Relaxed point defects in CuAlSe2 (I-42d)

Each is one defect in a periodic cell, named by the atoms that it adds and removes. Nearby atoms may have rearranged, and its site needn't be the most stable one. Unless it was free, the lattice is the bulk crystal's, which may come from another functional.

One Se vacancy (Al12Cu12Se23, charge +2), loosely relaxed in r2SCAN+rVV10:
47
Lattice="2.7857 -8.3571 -5.5045 2.7857 8.3571 -5.5045 8.3571 -2.7857 5.5045" pbc="T T T"
Cu 5.544 -3.125 -8.146
Cu 5.17 3.119 -7.883
Al 8.972 -0.774 -7.656
Se 6.852 -1.466 -6.94
Se 4.18 1.271 -6.918
Se 3.965 -4.225 -6.736
Al 6.15 -4.799 -6.147
Cu 8.295 -2.838 -5.571
Cu 2.84 2.777 -5.608
Al 5.597 -0.005 -5.483
Se 9.793 -1.456 -4.18
Se 7.064 1.333 -4.186
Se 4.229 4.115 -4.163
Se 4.184 -1.33 -4.098
Se 12.555 -4.33 -4.027
Se 6.97 -4.219 -4.031
Al 5.676 2.705 -2.855
Al 11.11 -2.876 -2.768
Al 5.551 -2.75 -2.768
Cu 8.429 -0.074 -2.772
Cu 2.751 0.08 -2.77
Cu 8.377 -5.696 -2.718
Se 9.731 -9.694 -1.353
Se 4.212 -4.184 -1.381
Se 9.654 -4.169 -1.386
Se 6.946 -1.367 -1.407
Se 1.406 -1.338 -1.373
Se 9.769 1.405 -1.421
Se 4.188 1.486 -1.438
Se 6.982 4.134 -1.41
Se 6.951 -7.043 -1.333
Cu 10.74 5.225 -0.261
Cu 5.625 0.113 -0.089
Cu 5.625 -5.526 0.035
Cu 11.087 -5.388 0.049
Al 2.761 -2.809 -0.047
Al 8.305 -2.746 -0.009
Al 8.388 2.741 -0.005
Al 8.406 -8.297 0.098
Se 4.105 -1.261 1.189
Se 9.756 -1.364 1.31
Se 9.734 -6.839 1.404
Se 6.89 -4.05 1.427
Se 6.979 1.383 1.364
Al 8.365 -0.038 2.694
Al 8.307 -5.462 2.758
Cu 5.374 -2.556 2.766

One Se vacancy (Al12Cu12Se23, charge -2), loosely relaxed in r2SCAN+rVV10:
47
Lattice="2.7857 -8.3571 -5.5045 2.7857 8.3571 -5.5045 8.3571 -2.7857 5.5045" pbc="T T T"
Cu 5.582 -2.654 -8.374
Al 7.884 0.232 -8.265
Cu 6.232 2.003 -8.192
Se 4.167 -4.068 -7.044
Se 4.175 1.348 -6.895
Se 6.969 -1.504 -6.779
Al 5.24 -5.793 -5.654
Al 5.546 -0.082 -5.522
Cu 8.325 -2.948 -5.413
Cu 3.829 -7.449 -4.846
Se 6.788 -4.371 -4.212
Se 12.544 -4.052 -4.247
Se 6.963 1.368 -4.189
Se 4.214 4.201 -4.175
Se 4.138 -1.439 -4.133
Se 9.732 -1.428 -4.131
Cu 8.295 -5.609 -2.776
Al 5.554 -2.889 -2.83
Al 11.136 -2.825 -2.775
Cu 2.741 -0.015 -2.752
Cu 8.334 -0.022 -2.755
Al 5.605 2.788 -2.816
Se 4.206 1.438 -1.496
Se 6.935 -7.048 -1.398
Se 4.134 -4.235 -1.444
Se 9.706 -4.19 -1.4
Se 6.893 -1.449 -1.414
Se 9.744 1.421 -1.4
Se 6.985 4.18 -1.418
Se 9.848 -9.718 -1.278
Se 1.341 -1.312 -1.271
Al 8.352 -8.349 -0.004
Cu 11.081 -5.661 -0.007
Cu 5.623 -5.565 -0.045
Al 8.322 -2.787 -0.028
Al 2.811 -2.742 -0.043
Cu 5.465 -0.024 -0.038
Cu 11.144 0.003 -0.017
Al 8.369 2.818 0
Se 9.691 -1.38 1.349
Se 6.936 1.389 1.302
Se 6.949 -4.134 1.403
Se 4.003 -1.262 1.426
Se 9.749 -7.035 1.461
Al 8.403 -5.525 2.771
Cu 5.551 -2.596 2.768
Al 8.309 0.048 2.751

One Se vacancy (Al12Cu12Se23, charge +1, atomic moments summing to 0.5 μB), loosely relaxed in r2SCAN+rVV10:
47
Lattice="2.7857 -8.3571 -5.5045 2.7857 8.3571 -5.5045 8.3571 -2.7857 5.5045" pbc="T T T"
Cu 5.543 -3.081 -8.161
Cu 5.134 3.148 -7.859
Al 9.092 -0.916 -7.519
Se 6.818 -1.404 -6.959
Se 4.169 1.277 -6.908
Se 3.993 -4.229 -6.732
Al 6.27 -4.67 -6.245
Cu 8.241 -2.857 -5.595
Cu 2.839 2.792 -5.6
Al 5.584 -0.015 -5.479
Se 9.764 -1.466 -4.177
Se 7.043 1.349 -4.193
Se 4.232 4.128 -4.163
Se 4.18 -1.334 -4.075
Se 12.527 -4.315 -4.042
Se 6.948 -4.246 -4.016
Al 11.096 -2.858 -2.764
Al 5.561 -2.763 -2.764
Cu 8.411 -0.06 -2.783
Al 5.655 2.7 -2.833
Cu 8.393 -5.677 -2.712
Cu 2.761 0.094 -2.745
Se 9.759 -9.691 -1.361
Se 6.925 -7.02 -1.381
Se 4.204 -4.185 -1.377
Se 9.683 -4.174 -1.366
Se 1.396 -1.356 -1.385
Se 6.959 -1.374 -1.407
Se 9.76 1.401 -1.424
Se 4.185 1.492 -1.404
Se 6.99 4.116 -1.407
Cu 10.736 5.218 -0.274
Cu 5.62 0.085 -0.087
Al 8.347 -8.311 0.034
Cu 5.638 -5.536 0.014
Al 2.782 -2.791 -0.036
Al 8.317 -2.753 -0.007
Al 8.37 2.729 -0.005
Cu 11.102 -5.427 0.066
Se 4.084 -1.233 1.192
Se 9.762 -1.363 1.316
Se 9.701 -6.88 1.38
Se 6.896 -4.06 1.419
Se 6.978 1.369 1.369
Al 8.307 -5.481 2.742
Al 8.389 -0.021 2.711
Cu 5.396 -2.56 2.758

One Se vacancy (Al12Cu12Se23, charge -1, atomic moments summing to 0.6 μB), loosely relaxed in r2SCAN+rVV10:
47
Lattice="2.7857 -8.3571 -5.5045 2.7857 8.3571 -5.5045 8.3571 -2.7857 5.5045" pbc="T T T"
Cu 5.553 -2.707 -8.305
Al 7.955 0.154 -8.347
Se 4.142 -4.125 -6.964
Se 4.306 1.388 -7
Se 6.958 -1.453 -6.803
Cu 2.872 2.753 -5.569
Al 5.549 -0.039 -5.504
Al 5.136 -5.767 -5.447
Cu 8.321 -2.91 -5.431
Cu 3.612 -7.723 -5.054
Se 6.773 -4.323 -4.194
Se 12.594 -4.057 -4.215
Se 4.132 -1.4 -4.132
Se 9.738 -1.412 -4.134
Se 6.912 1.39 -4.111
Se 4.196 4.185 -4.135
Cu 3.518 -6.269 -3.117
Cu 8.278 -5.585 -2.769
Al 5.543 -2.839 -2.799
Al 11.169 -2.787 -2.777
Cu 2.759 0.017 -2.742
Cu 8.349 -0.002 -2.747
Al 5.525 2.775 -2.709
Se 4.131 -4.258 -1.477
Se 6.894 -7.03 -1.415
Se 9.725 -4.163 -1.42
Se 6.903 -1.422 -1.399
Se 9.772 1.417 -1.383
Se 6.977 4.173 -1.387
Se 9.861 -9.73 -1.28
Se 1.38 -1.31 -1.252
Se 4.091 1.447 -1.34
Al 8.337 -8.338 -0.019
Cu 5.575 -5.572 -0.01
Cu 11.066 -5.613 -0.004
Al 2.821 -2.8 -0.018
Al 8.339 -2.776 -0.032
Cu 5.486 -0.013 -0.014
Al 8.4 2.825 0.005
Se 9.727 -1.368 1.329
Se 6.954 1.417 1.323
Se 9.757 -7.029 1.444
Se 6.964 -4.146 1.39
Se 4.05 -1.317 1.427
Al 8.321 0.038 2.728
Al 8.397 -5.523 2.778
Cu 5.584 -2.665 2.788

One Se vacancy (Al12Cu12Se23, charge -3, atomic moments summing to 0.5 μB), loosely relaxed in r2SCAN+rVV10:
47
Lattice="2.7857 -8.3571 -5.5045 2.7857 8.3571 -5.5045 8.3571 -2.7857 5.5045" pbc="T T T"
Cu 5.584 -2.648 -8.385
Al 7.817 0.113 -8.405
Se 4.145 -4.052 -7.054
Se 4.223 1.349 -6.927
Se 6.947 -1.5 -6.755
Al 5.523 -0.071 -5.509
Cu 2.814 2.737 -5.538
Al 5.067 -5.656 -5.402
Cu 8.413 -2.872 -5.42
Cu 3.785 -7.758 -5.006
Se 6.897 -4.269 -4.206
Se 12.51 -4.055 -4.236
Se 4.203 4.198 -4.174
Se 4.134 -1.428 -4.094
Se 9.758 -1.374 -4.105
Se 6.898 1.381 -4.131
Cu 3.943 -6.125 -3.303
Al 5.564 -2.903 -2.806
Cu 8.239 -5.631 -2.726
Al 11.137 -2.797 -2.749
Cu 2.754 -0.003 -2.707
Cu 8.316 -0.002 -2.727
Al 5.508 2.772 -2.737
Se 4.132 -4.306 -1.505
Se 6.874 -7.104 -1.405
Se 9.686 -4.174 -1.4
Se 6.874 -1.433 -1.385
Se 9.743 1.427 -1.37
Se 4.068 1.502 -1.351
Se 6.979 4.162 -1.423
Se 9.866 -9.732 -1.277
Se 1.346 -1.31 -1.231
Al 8.367 -8.316 -0.023
Cu 5.595 -5.597 -0.032
Cu 11.077 -5.625 -0.006
Al 2.872 -2.769 -0.038
Al 8.31 -2.783 -0.015
Cu 5.409 -0.015 -0.032
Al 8.34 2.81 0.023
Se 6.907 1.38 1.323
Se 6.95 -4.164 1.393
Se 9.692 -1.388 1.36
Se 9.738 -7.003 1.451
Se 4.067 -1.335 1.474
Al 8.415 -5.527 2.779
Cu 5.609 -2.649 2.791
Al 8.301 0.047 2.752

One Al vacancy (Al11Cu12Se24, charge -3), relaxed in r2SCAN+rVV10:
47
Lattice="2.7857 -8.3571 -5.5045 2.7857 8.3571 -5.5045 8.3571 -2.7857 5.5045" pbc="T T T"
Cu 5.554 -0.001 -10.967
Cu 5.697 -2.735 -8.221
Al 8.3 -0.109 -8.217
Cu 5.479 2.737 -8.212
Se 4.186 -4.178 -6.888
Se 6.892 -1.26 -6.824
Se 4.237 1.29 -6.821
Cu 8.272 -2.724 -5.599
Cu 2.836 2.722 -5.586
Al 5.589 -5.573 -5.513
Al 11.089 0.011 -5.504
Al 5.579 5.519 -5.512
Cu 2.834 -2.728 -5.415
Cu 8.311 2.716 -5.396
Se 4.284 -1.327 -4.193
Se 6.858 1.303 -4.195
Se 4.213 -6.957 -4.128
Se 6.94 -4.169 -4.128
Se 12.499 -4.174 -4.089
Se 9.725 -1.393 -4.149
Se 4.197 4.154 -4.131
Al 5.457 -2.744 -2.815
Cu 2.842 -0.109 -2.781
Cu 8.321 0.095 -2.79
Al 5.682 2.724 -2.832
Cu 8.356 5.562 -2.758
Cu 8.356 -5.554 -2.748
Al 11.182 -2.655 -2.701
Al 11.149 2.772 -2.75
Se 9.744 -9.722 -1.373
Se 6.949 -6.981 -1.406
Se 4.192 -4.205 -1.373
Se 9.77 -4.153 -1.388
Se 1.381 -1.419 -1.353
Se 6.973 -1.435 -1.403
Se 4.187 1.425 -1.403
Se 9.755 1.419 -1.354
Se 6.95 4.176 -1.361
Al 8.368 -2.788 -0.022
Cu 5.591 0.002 -0.043
Al 8.37 2.827 -0.003
Se 4.179 -1.4 1.337
Se 9.722 -6.966 1.355
Se 6.995 -4.185 1.37
Se 9.74 -1.406 1.387
Se 6.991 1.397 1.366
Al 8.378 0.003 2.753

One Al vacancy (Al11Cu12Se24, charge -2, atomic moments summing to 0.8 μB), loosely relaxed in r2SCAN+rVV10:
47
Lattice="2.7857 -8.3571 -5.5045 2.7857 8.3571 -5.5045 8.3571 -2.7857 5.5045" pbc="T T T"
Cu 5.56 0.002 -10.972
Cu 5.688 -2.758 -8.244
Al 8.309 -0.085 -8.226
Cu 5.487 2.751 -8.228
Se 4.184 -4.175 -6.882
Se 6.898 -1.299 -6.858
Se 4.231 1.331 -6.84
Cu 8.276 -2.731 -5.584
Cu 2.823 2.727 -5.565
Al 5.595 -5.572 -5.518
Al 11.101 0.002 -5.508
Al 5.584 5.534 -5.512
Cu 2.83 -2.729 -5.409
Cu 8.299 2.72 -5.403
Se 4.287 -1.321 -4.209
Se 6.852 1.316 -4.194
Se 4.212 -6.952 -4.13
Se 6.937 -4.163 -4.123
Se 12.509 -4.182 -4.101
Se 9.727 -1.39 -4.136
Se 4.21 4.148 -4.135
Al 5.46 -2.729 -2.813
Cu 2.848 -0.118 -2.788
Cu 8.311 0.098 -2.797
Al 5.676 2.722 -2.806
Cu 8.35 -5.551 -2.748
Al 11.184 -2.695 -2.705
Al 11.153 2.78 -2.743
Se 9.748 -9.729 -1.374
Se 6.95 -6.977 -1.394
Se 4.193 -4.197 -1.375
Se 9.768 -4.16 -1.382
Se 1.386 -1.411 -1.353
Se 6.975 -1.425 -1.401
Se 4.184 1.413 -1.401
Se 9.75 1.407 -1.359
Se 6.957 4.188 -1.361
Al 8.363 -2.789 -0.016
Cu 5.586 -0.003 -0.037
Al 8.356 2.815 0.007
Se 4.178 -1.398 1.349
Se 9.725 -6.965 1.36
Se 6.991 -4.192 1.37
Se 9.739 -1.413 1.396
Se 6.981 1.392 1.372
Cu 5.576 -2.795 2.74
Al 8.376 0.005 2.759

One interstitial Se atom (Al12Cu12Se25, charge -2), loosely relaxed in r2SCAN+rVV10:
49
Lattice="2.7857 -8.3571 -5.5045 2.7857 8.3571 -5.5045 8.3571 -2.7857 5.5045" pbc="T T T"
Cu 5.557 -0.078 -10.919
Al 8.337 0.007 -8.267
Cu 5.575 -2.832 -8.241
Se 4.216 1.351 -7.021
Se 4.137 -4.262 -6.935
Se 6.984 -1.412 -6.887
Cu 3.105 3.169 -5.976
Al 5.567 0.013 -5.571
Cu 8.17 2.768 -5.597
Al 5.519 -5.539 -5.494
Cu 8.441 -2.844 -5.535
Al 5.732 5.462 -5.313
Se 4.157 -1.388 -4.251
Se 6.887 -4.097 -4.152
Se 9.765 -1.353 -4.15
Se 6.898 1.387 -4.163
Se 4.157 -6.924 -4.099
Se 12.472 -4.321 -4.142
Se 4.258 4.107 -4.055
Se 9.541 -6.851 -3.85
Cu 2.646 -5.413 -2.885
Al 11.125 -2.836 -2.845
Al 5.519 -2.689 -2.797
Cu 8.504 0.203 -2.778
Al 5.614 2.746 -2.664
Cu 8.173 -5.387 -2.628
Cu 8.409 5.444 -2.632
Cu 3.122 -0.272 -2.423
Se 10 1.85 -1.814
Se 4.124 -4.129 -1.491
Se 6.88 -1.202 -1.522
Se 9.647 -3.964 -1.383
Se 9.721 -9.739 -1.255
Se 6.872 -6.967 -1.346
Se 4.216 1.434 -1.251
Se 7.059 3.984 -1.254
Se 1.56 -1.515 -1.025
Cu 11.114 -5.503 -0.215
Al 8.353 -8.255 0.028
Al 8.314 -2.413 -0.008
Al 8.462 2.306 0.054
Cu 5.612 0.033 0.15
Se 9.331 -0.012 0.499
Se 6.713 -4.034 1.031
Se 9.696 -6.716 1.275
Se 4.246 -1.413 1.526
Se 9.367 -2.552 2.113
Al 8.481 -4.859 2.484
Al 8.324 -0.16 2.659

One interstitial Se atom (Al12Cu12Se25, charge -1, atomic moments summing to 0.7 μB), loosely relaxed in r2SCAN+rVV10:
49
Lattice="2.7857 -8.3571 -5.5045 2.7857 8.3571 -5.5045 8.3571 -2.7857 5.5045" pbc="T T T"
Cu 5.578 -2.803 -8.251
Se 4.225 1.345 -7.011
Se 4.154 -4.242 -6.941
Se 6.987 -1.405 -6.887
Cu 3.123 3.168 -5.954
Al 5.574 0.004 -5.561
Cu 8.194 2.783 -5.576
Al 5.524 -5.548 -5.503
Cu 8.423 -2.83 -5.528
Cu 13.877 -2.812 -5.412
Al 5.726 5.496 -5.353
Se 6.903 -4.124 -4.159
Se 4.166 -1.406 -4.24
Se 6.904 1.387 -4.158
Se 4.152 -6.916 -4.104
Se 12.473 -4.292 -4.142
Se 9.753 -1.36 -4.14
Se 4.259 4.153 -4.072
Se 9.578 -6.868 -3.916
Cu 2.655 -5.425 -2.859
Al 5.543 -8.335 -2.757
Al 11.118 -2.825 -2.827
Al 5.532 -2.726 -2.81
Cu 8.445 0.145 -2.769
Cu 8.209 -5.429 -2.655
Al 5.615 2.768 -2.692
Cu 8.392 5.519 -2.645
Cu 3.128 -0.271 -2.435
Se 9.935 1.767 -1.751
Se 4.132 -4.135 -1.472
Se 6.877 -1.264 -1.506
Se 6.882 -6.95 -1.353
Se 9.671 -4.019 -1.374
Se 9.707 -9.699 -1.264
Se 4.229 1.446 -1.276
Se 7.041 4.044 -1.29
Se 1.505 -1.468 -1.066
Cu 11.119 -5.539 -0.172
Al 8.324 -8.256 0.036
Al 8.321 -2.507 -0.025
Al 8.413 2.429 0.032
Cu 5.614 0.023 0.104
Se 9.393 -0.163 0.478
Se 6.743 -4.054 1.108
Se 9.682 -6.74 1.311
Se 4.229 -1.381 1.49
Se 9.418 -2.436 2.134
Al 8.473 -4.951 2.53
Al 8.336 -0.111 2.677

One interstitial Al atom (Al13Cu12Se24, charge +3), loosely relaxed in r2SCAN+rVV10:
49
Lattice="2.7857 -8.3571 -5.5045 2.7857 8.3571 -5.5045 8.3571 -2.7857 5.5045" pbc="T T T"
Cu 5.583 -2.789 -8.221
Al 8.368 -0.006 -8.243
Cu 5.534 2.799 -8.23
Se 4.092 -4.128 -6.896
Se 7.017 -1.434 -6.878
Se 4.186 1.362 -6.87
Al 5.602 -0.029 -5.556
Al 5.298 -5.55 -5.472
Cu 8.366 -2.909 -5.499
Al 11.111 0.019 -5.48
Cu 2.843 2.771 -5.488
Cu 2.789 8.348 -5.501
Al 8.359 -5.55 -5.367
Se 4.206 -1.399 -4.162
Se 9.736 -1.439 -4.156
Se 7.007 1.34 -4.18
Se 4.12 -7 -4.069
Se 6.799 -4.172 -4.111
Se 12.578 -4.153 -4.074
Se 4.173 4.226 -4.142
Al 5.594 2.773 -2.983
Cu 2.713 -0.117 -2.86
Cu 8.364 -5.569 -2.834
Cu 8.384 -0.032 -2.775
Al 11.13 -2.771 -2.738
Al 5.462 -2.626 -2.578
Se 6.987 -6.961 -1.407
Se 4.171 -4.18 -1.363
Se 9.7 -4.149 -1.396
Se 1.389 -1.386 -1.366
Se 9.84 1.333 -1.44
Se 4.13 1.519 -1.388
Se 7.027 4.062 -1.395
Se 9.697 -9.787 -1.319
Se 6.981 -1.327 -1.326
Cu 5.596 -5.576 -0.024
Cu 11.058 -5.524 0.021
Al 2.789 -2.768 -0.021
Al 8.333 -2.79 0.029
Cu 5.569 0.128 0.014
Al 8.656 2.758 -0.019
Se 4.172 -1.348 1.342
Se 9.746 -6.979 1.372
Se 6.957 -4.201 1.383
Se 9.752 -1.374 1.374
Se 7.132 1.41 1.372
Cu 5.647 -2.669 2.619
Al 8.404 -5.566 2.726
Al 8.409 -0.162 2.899

One interstitial Al atom (Al13Cu12Se24, charge +2, atomic moments summing to 0.6 μB), relaxed in r2SCAN+rVV10:
49
Lattice="2.7857 -8.3571 -5.5045 2.7857 8.3571 -5.5045 8.3571 -2.7857 5.5045" pbc="T T T"
Cu 5.572 -0.026 -10.976
Cu 5.568 -2.795 -8.207
Al 8.366 0.002 -8.235
Cu 5.556 2.806 -8.236
Se 4.134 -4.164 -6.859
Se 7.005 -1.425 -6.877
Se 4.185 1.368 -6.892
Al 5.583 -0.024 -5.553
Cu 8.37 -2.921 -5.523
Al 11.128 0.005 -5.496
Cu 2.831 2.775 -5.509
Al 5.401 -5.534 -5.438
Al 8.383 -5.539 -5.353
Se 4.168 -1.376 -4.173
Se 9.74 -1.438 -4.167
Se 6.993 1.341 -4.181
Se 4.146 -6.99 -4.08
Se 12.553 -4.183 -4.083
Se 4.155 4.22 -4.138
Se 6.783 -4.089 -4.034
Al 5.59 2.779 -2.959
Cu 8.368 -5.576 -2.822
Al 11.128 -2.782 -2.753
Cu 2.71 -0.106 -2.836
Cu 8.375 -0.042 -2.775
Al 5.427 -2.62 -2.604
Se 7.065 4.122 -1.49
Se 6.988 -6.963 -1.396
Se 9.711 -4.156 -1.404
Se 1.377 -1.393 -1.362
Se 9.808 1.349 -1.432
Se 4.109 1.481 -1.447
Se 9.73 -9.794 -1.322
Se 4.152 -4.163 -1.338
Se 6.949 -1.322 -1.327
Cu 5.59 -5.573 -0.019
Cu 11.066 -5.546 0.005
Al 2.773 -2.763 0.003
Al 8.339 -2.782 -0.003
Cu 5.568 0.17 0.017
Al 8.555 2.742 -0.006
Se 9.778 -1.413 1.349
Se 4.166 -1.328 1.337
Se 9.739 -6.98 1.374
Se 6.978 -4.191 1.363
Se 7.171 1.321 1.452
Cu 5.655 -2.661 2.609
Al 8.387 -5.569 2.73
Al 8.469 -0.182 2.885

Se in place of one Cu atom (Al12Cu11Se25, charge +1), loosely relaxed in r2SCAN+rVV10:
48
Lattice="2.7857 -8.3571 -5.5045 2.7857 8.3571 -5.5045 8.3571 -2.7857 5.5045" pbc="T T T"
Cu 5.505 -2.778 -8.3
Al 8.375 -0.072 -8.196
Cu 5.466 2.804 -8.15
Se 4.157 -4.173 -6.878
Se 6.936 -1.417 -6.907
Se 4.128 1.334 -6.856
Al 5.629 -5.498 -5.559
Cu 8.355 -2.762 -5.513
Al 5.583 -0.009 -5.521
Al 11.019 0.026 -5.396
Cu 8.346 2.769 -5.447
Al 5.607 5.465 -5.437
Se 4.241 -1.46 -4.196
Se 6.999 -4.175 -4.121
Se 12.444 -4.184 -4.118
Se 9.699 -1.413 -4.067
Se 6.938 1.368 -4.111
Se 4.153 4.148 -4.111
Se 4.281 -6.77 -3.98
Cu 2.945 0.028 -2.908
Al 5.592 -2.806 -2.757
Cu 8.275 5.546 -2.764
Cu 8.355 -5.596 -2.747
Al 11.095 -2.854 -2.731
Cu 8.328 0.005 -2.701
Al 11.084 2.74 -2.741
Al 5.563 2.769 -2.747
Se 1.672 -1.578 -1.581
Se 9.539 -9.597 -1.478
Se 6.93 -6.967 -1.361
Se 4.202 -4.216 -1.371
Se 6.937 -1.422 -1.354
Se 4.177 1.389 -1.377
Se 6.928 4.156 -1.368
Se 9.701 -4.203 -1.337
Se 9.726 1.401 -1.332
Se 0.526 0.473 -0.467
Cu 11.102 -5.6 0.008
Al 8.336 -2.795 0.011
Cu 5.568 -0.002 -0.006
Cu 11.115 -0.029 0.01
Al 8.319 2.794 0.036
Se 9.71 -6.986 1.393
Se 6.96 -4.174 1.415
Se 4.148 -1.385 1.354
Se 9.718 -1.416 1.395
Se 6.944 1.377 1.367
Al 8.366 0.031 2.732

Se in place of one Al atom (Al11Cu12Se25, charge +1), relaxed in r2SCAN+rVV10:
48
Lattice="2.7857 -8.3571 -5.5045 2.7857 8.3571 -5.5045 8.3571 -2.7857 5.5045" pbc="T T T"
Cu 5.597 -2.847 -8.301
Se 7.083 -1.547 -7.021
Se 4.073 1.553 -7.001
Se 4.178 -4.19 -6.881
Al 5.57 -5.573 -5.508
Cu 2.78 -2.811 -5.487
Cu 8.385 -2.807 -5.522
Cu 13.904 -2.779 -5.467
Se 5.542 -0.033 -5.543
Al 11.129 -0.01 -5.524
Se 4.207 4.14 -4.167
Se 4.193 -6.965 -4.128
Se 6.96 -4.182 -4.136
Se 12.524 -4.188 -4.107
Se 9.734 -1.388 -4.145
Se 4.04 -1.505 -3.985
Se 7.071 1.48 -4.031
Al 5.618 -8.353 -2.8
Cu 2.794 -5.539 -2.793
Al 11.111 -2.789 -2.783
Cu 8.363 -5.561 -2.74
Al 5.598 -2.824 -2.72
Cu 2.735 -0.004 -2.703
Cu 8.382 0.012 -2.737
Al 5.562 2.806 -2.716
Se 9.754 -9.742 -1.368
Se 6.957 -6.972 -1.379
Se 4.177 -4.187 -1.366
Se 9.765 -4.163 -1.369
Se 6.974 -1.403 -1.381
Se 4.177 1.399 -1.376
Se 9.739 1.418 -1.367
Se 6.996 4.171 -1.381
Se 1.362 -1.404 -1.335
Cu 5.587 -5.557 0.022
Al 2.796 -2.784 -0.005
Al 8.366 -2.781 -0.006
Cu 5.587 0.005 -0.009
Cu 11.09 -0.001 -0.004
Al 8.347 2.783 0.024
Se 9.71 -6.966 1.366
Se 6.988 -4.166 1.378
Se 4.2 -1.407 1.355
Se 9.728 -1.393 1.393
Se 6.962 1.394 1.385
Al 8.355 -5.563 2.759
Cu 5.595 -2.778 2.75
Al 8.343 0.006 2.758

Cu in place of one Se atom (Al12Cu13Se23, charge -1), loosely relaxed in r2SCAN+rVV10:
48
Lattice="2.7857 -8.3571 -5.5045 2.7857 8.3571 -5.5045 8.3571 -2.7857 5.5045" pbc="T T T"
Cu 5.58 -2.6 -8.34
Al 8.091 0.223 -7.977
Cu 6.39 2.004 -7.473
Se 4.15 -4.032 -7.044
Se 4.163 1.339 -6.795
Se 6.973 -1.513 -6.703
Al 5.256 -5.762 -5.751
Cu 8.323 2.722 -5.579
Cu 2.779 2.834 -5.483
Cu 8.315 -2.993 -5.355
Al 5.526 -0.1 -5.444
Al 11.216 -0.043 -5.425
Se 12.596 -4.007 -4.252
Se 6.728 -4.388 -4.182
Cu 4.086 -7.002 -4.133
Se 9.749 -1.453 -4.111
Se 4.091 -1.425 -4.072
Se 6.952 1.353 -4.131
Se 4.199 4.219 -4.121
Cu 8.316 -5.558 -2.798
Al 5.54 -2.859 -2.804
Al 11.177 -2.826 -2.755
Al 5.605 2.81 -2.786
Cu 8.36 -0.045 -2.734
Cu 2.665 0.063 -2.687
Se 9.723 -9.699 -1.494
Se 4.223 1.43 -1.463
Se 9.732 -4.185 -1.389
Se 1.327 -1.451 -1.369
Se 6.903 -1.436 -1.402
Se 9.745 1.408 -1.401
Se 6.981 4.208 -1.411
Se 7.082 -7.007 -1.282
Se 4.147 -4.098 -1.313
Cu 0.794 0.827 -0.821
Cu 11.068 -5.656 0.029
Al 8.321 -2.794 -0.036
Cu 5.505 -0.019 -0.006
Al 8.416 2.871 -0.023
Al 2.784 -2.689 0.068
Se 9.673 -1.354 1.341
Se 6.948 1.47 1.264
Se 6.955 -4.189 1.36
Se 9.836 -7.114 1.499
Se 3.991 -1.19 1.461
Cu 5.481 -2.703 2.628
Al 8.379 -5.628 2.681
Al 8.301 0.118 2.692

Cu in place of one Se atom (Al12Cu13Se23, charge -3), loosely relaxed in r2SCAN+rVV10:
48
Lattice="2.7857 -8.3571 -5.5045 2.7857 8.3571 -5.5045 8.3571 -2.7857 5.5045" pbc="T T T"
Cu 5.856 1.431 -8.69
Cu 5.68 -2.639 -8.261
Al 7.887 0.78 -7.438
Se 4.188 -4.098 -7.035
Se 4.182 1.248 -6.813
Se 7.012 -1.442 -6.639
Al 5.222 -5.898 -5.709
Cu 3.194 -7.373 -5.633
Cu 2.844 2.869 -5.572
Al 5.531 -0.111 -5.382
Cu 8.366 -2.929 -5.307
Al 12.322 -0.719 -4.66
Cu 5.044 -7.824 -4.255
Se 6.745 -4.385 -4.238
Se 12.507 -4.208 -4.179
Se 6.99 1.391 -4.172
Se 4.245 4.286 -4.212
Se 9.965 -1.46 -4.125
Se 4.096 -1.438 -4.062
Cu 8.472 -0.051 -2.859
Al 5.625 2.861 -2.869
Al 5.532 -2.916 -2.811
Cu 2.662 0.054 -2.755
Cu 7.991 -5.725 -2.717
Al 11.125 -2.94 -2.688
Se 9.712 -9.587 -1.6
Se 4.24 1.479 -1.591
Se 6.971 -1.443 -1.527
Se 9.622 -4.27 -1.407
Se 4.11 -4.185 -1.416
Se 9.731 1.454 -1.441
Se 6.971 4.243 -1.432
Se 1.231 -1.247 -1.312
Se 7.193 -7.15 -1.036
Cu 5.658 -5.561 -0.184
Cu 5.55 -0.024 -0.184
Cu 11.118 -5.601 -0.064
Al 8.319 -2.776 -0.067
Al 2.814 -2.645 -0.131
Al 8.318 2.81 -0.034
Se 9.716 -1.32 1.244
Se 3.979 -1.135 1.249
Se 6.862 1.442 1.254
Se 6.868 -4.055 1.35
Se 9.836 -6.798 1.563
Cu 5.371 -2.564 2.631
Al 8.328 0.123 2.616
Al 8.312 -5.446 2.709

Cu in place of one Se atom (Al12Cu13Se23, charge -2, atomic moments summing to 0.4 μB), relaxed in r2SCAN+rVV10:
48
Lattice="2.7857 -8.3571 -5.5045 2.7857 8.3571 -5.5045 8.3571 -2.7857 5.5045" pbc="T T T"
Cu 5.599 -2.578 -8.359
Al 8.026 0.252 -7.948
Cu 6.372 1.937 -7.406
Se 4.173 -3.954 -7.011
Se 4.095 1.362 -6.808
Se 7.028 -1.573 -6.713
Al 5.198 -5.8 -5.81
Al 5.635 -0.015 -5.572
Cu 8.286 2.722 -5.612
Al 11.179 -0.034 -5.424
Cu 8.319 -3.047 -5.311
Se 6.715 -4.43 -4.179
Se 12.576 -4.004 -4.245
Cu 4.024 -7.003 -4.144
Se 9.727 -1.451 -4.095
Se 4.177 -1.347 -4.123
Se 6.973 1.377 -4.1
Se 4.215 4.218 -4.124
Cu 8.335 -5.597 -2.835
Al 5.535 -2.852 -2.847
Al 5.607 2.803 -2.762
Al 11.149 -2.832 -2.746
Cu 8.357 -0.035 -2.703
Cu 2.679 0.086 -2.704
Se 9.636 -9.729 -1.462
Se 9.715 -4.213 -1.398
Se 4.118 -4.09 -1.363
Se 1.334 -1.431 -1.376
Se 6.89 -1.443 -1.41
Se 4.249 1.414 -1.442
Se 9.748 1.436 -1.402
Se 6.986 4.182 -1.376
Se 7.074 -7.002 -1.295
Cu 0.779 0.886 -0.905
Al 8.321 -2.797 -0.059
Cu 5.547 -0.015 0.034
Cu 11.118 0.075 0.017
Al 8.404 2.836 0.023
Cu 11.096 -5.586 0.074
Al 2.796 -2.682 0.052
Se 6.941 -4.177 1.346
Se 9.695 -1.372 1.294
Se 7.034 1.381 1.347
Se 9.816 -7.085 1.48
Se 3.981 -1.184 1.455
Cu 5.439 -2.725 2.609
Al 8.379 -5.593 2.677
Al 8.423 0.005 2.841
